Relaxed structures: AlP/Al0.3125Ga0.6875As on GaAs(001)

Each layer is strained to the substrate's lattice, and an alloy is one quasirandom cell.

A superlattice of the two layers (Al33As24Ga15P24), relaxed in r2SCAN:
96
Lattice="7.9917 0 0 0 7.9917 0 0 0 32.7732" pbc="T T T"
Al 0.001 0.001 0.656
Al 3.995 0.001 0.657
Al 0.001 3.995 0.657
Al 3.995 3.995 0.657
P 5.994 0 1.973
P 1.998 3.997 1.975
P 5.994 3.996 1.974
P 1.998 7.991 1.975
Al 1.998 1.998 3.292
Al 5.994 1.998 3.292
Al 1.998 5.994 3.293
Al 5.994 5.994 3.292
P 0 1.998 4.607
P 3.996 1.998 4.607
P 0 5.994 4.608
P 3.996 5.994 4.608
Al 0 0 5.923
Al 3.996 0 5.923
Al 0 3.996 5.923
Al 3.996 3.996 5.923
P 1.998 0 7.239
P 5.994 0 7.239
P 1.998 3.996 7.239
P 5.994 3.996 7.239
Al 1.998 1.998 8.555
Al 5.994 1.998 8.556
Al 1.998 5.994 8.555
Al 5.994 5.994 8.555
P 0 1.998 9.872
P 3.996 1.998 9.871
P 0 5.994 9.872
P 3.996 5.994 9.871
Al 0 0 11.188
Al 3.996 0 11.187
Al 0 3.996 11.187
Al 3.996 3.996 11.187
P 1.999 0 12.504
P 5.993 0 12.504
P 1.998 3.996 12.502
P 5.994 3.996 12.502
Al 1.999 1.999 13.819
Al 5.993 1.999 13.818
Al 1.999 5.993 13.817
Al 5.993 5.993 13.818
P 0 1.997 15.135
P 3.996 1.998 15.134
P 0.001 5.995 15.133
P 3.995 5.993 15.133
Al 7.99 3.998 16.448
Ga 3.995 3.997 16.457
Al 0 7.991 16.453
Al 3.997 7.99 16.454
As 1.998 0 17.864
As 5.994 0.002 17.865
As 1.994 3.995 17.868
As 5.997 3.993 17.868
Ga 1.999 1.997 19.285
Al 5.992 1.996 19.281
Ga 2 5.995 19.281
Ga 5.993 5.994 19.279
As 3.998 1.998 20.696
As 7.989 1.999 20.694
As -0.001 5.993 20.694
As 3.997 5.994 20.695
Ga 0.002 3.997 22.109
Ga 3.994 3.997 22.109
Ga 0.002 7.991 22.109
Ga 3.994 7.991 22.109
As 1.999 0.002 23.525
As 5.993 0 23.523
As 1.998 3.994 23.524
As 5.994 3.996 23.522
Al 1.997 2 24.939
Ga 5.993 1.999 24.938
Ga 1.999 5.992 24.933
Ga 5.994 5.992 24.937
As 0.002 1.997 26.355
As 3.994 1.995 26.355
As 0.002 5.995 26.354
As 3.995 5.996 26.354
Al 3.999 -0.001 27.773
Ga 3.997 3.998 27.769
Al 7.989 3.997 27.764
Al 7.99 7.991 27.769
As 1.998 0 29.18
As 5.995 0.001 29.183
As 1.994 3.996 29.181
As 5.996 3.994 29.184
Ga 1.999 1.998 30.603
Al 5.992 1.997 30.6
Ga 2 5.994 30.601
Ga 5.993 5.993 30.601
As 3.999 1.998 32.018
As 7.988 1.999 32.016
As 0.001 5.993 32.018
As 3.996 5.994 32.02
